Li2CaTiO4 (I-42m)

This crystal was built from Li2BaGeO4 (I-42m; itself a constructed crystal) by replacing Ge by Ti, then replacing Ba by Ca.

How was it computed?
Structure relaxed by r2SCAN in our DFT code. Relaxed separately: the hybrid HSE06 (VASP) and PBEsol (VASP).

Computing times, on virtual CPUs of a shared AMD EPYC server
Method | k-points | One run
r2SCAN (our DFT code) | 7×7×7 | 33 s on 1 CPU
PBEsol (VASP) | 7×7×7 | not given
r2SCAN+SOC (our DFT code) | 7×7×7 | 61 s on 1 CPU
HSE06 (VASP) | 3×3×3 | not given
sX-LDA (VASP) | 3×3×3 | not given
RPA@r2SCAN (VASP) | n/a | not given
PBEsol+DMFT (w2dynamics) | 10×10×10 | not given
One run is the wall time to compute the 8-atom cell from scratch, at fixed geometry with those k-points, plus any analysis of its bands, orbitals and charges, which differs between methods. Semilocal runs correct the energies, forces and stresses of HSE06 (VASP) and sX-LDA (VASP) for a coarse k-mesh, and a single run's time leaves them out. The RPA's time for a cell covers about twenty starts of its program, on the primitive cell and several k-meshes, which count as one run. DMFT's k-points and times are for primitive cells, which can have fewer atoms, and one run covers its bands and all the iterations of its loop.

The HSE06 k-mesh is coarse, which can put its gap about 0.05 eV off.

Where are the atoms?
data_Li2CaTiO4
_symmetry_space_group_name_H-M 'I-42m'
_symmetry_Int_Tables_number 121
_cell_length_a 5.171
_cell_length_b 5.171
_cell_length_c 6.642
_cell_angle_alpha 90
_cell_angle_beta 90
_cell_angle_gamma 90
loop_
_atom_site_label
_atom_site_fract_x
_atom_site_fract_y
_atom_site_fract_z
Li1 0 0.5 0.25
O1 0.2079 0.2079 0.3484
Ti1 0 0 0.5
Ca1 0 0 0

What does the calculation predict?
Property | r2SCAN | HSE06 | PBEsol
Band gap (eV) | 4.98 | 6.37 | 4.39
Formation energy (eV/atom) | −2.936 | −2.842 | −2.794
Volume per atom (Å³) | 11.10 | 11.22 | 11.01
Mean static permittivity | 10.5 | n/a | 11.1
Bulk modulus (GPa) | n/a | n/a | 84
Harmonic-mean electron mass (m_e) | n/a | 5.276 | n/a

In r2SCAN the valence edge is mainly O p; the conduction edge is mainly Ti d. The hybrid sX-LDA in the program VASP disagrees on the harmonic-mean electron mass, giving 1.876 m_e. Local-orbital LDA+U in the program SIESTA disagrees on the harmonic-mean electron mass, giving 2.048 m_e. Dynamical mean-field theory (PBEsol+DMFT in w2dynamics; U = 4.6 eV and J = 0.57 eV on Ti d; a static U of 8 eV on O p) describes the paramagnet at 600 K. Such results depend on U and J, and a gap is typically 0.6 eV off. The paramagnet is an insulator, whose states are 3% Ti d just below the gap and 83% just above. It has a gap of about 5.8 eV and no large unscreened d moment.

What is known of its stability?
At 0 K, r2SCAN finds no imaginary vibration at the zone centre, though the machine-learned potential MACE-MPA-0 finds a vibration that is very soft or unstable. The RPA's numerical error is about 5 meV per atom in a crystal with a clear gap and 15 in one without, or at times three times that, so it doesn't resolve smaller differences. In RPA@r2SCAN (VASP), at the r2SCAN geometry, this crystal's formation energy from the elements is −2.893 eV/atom.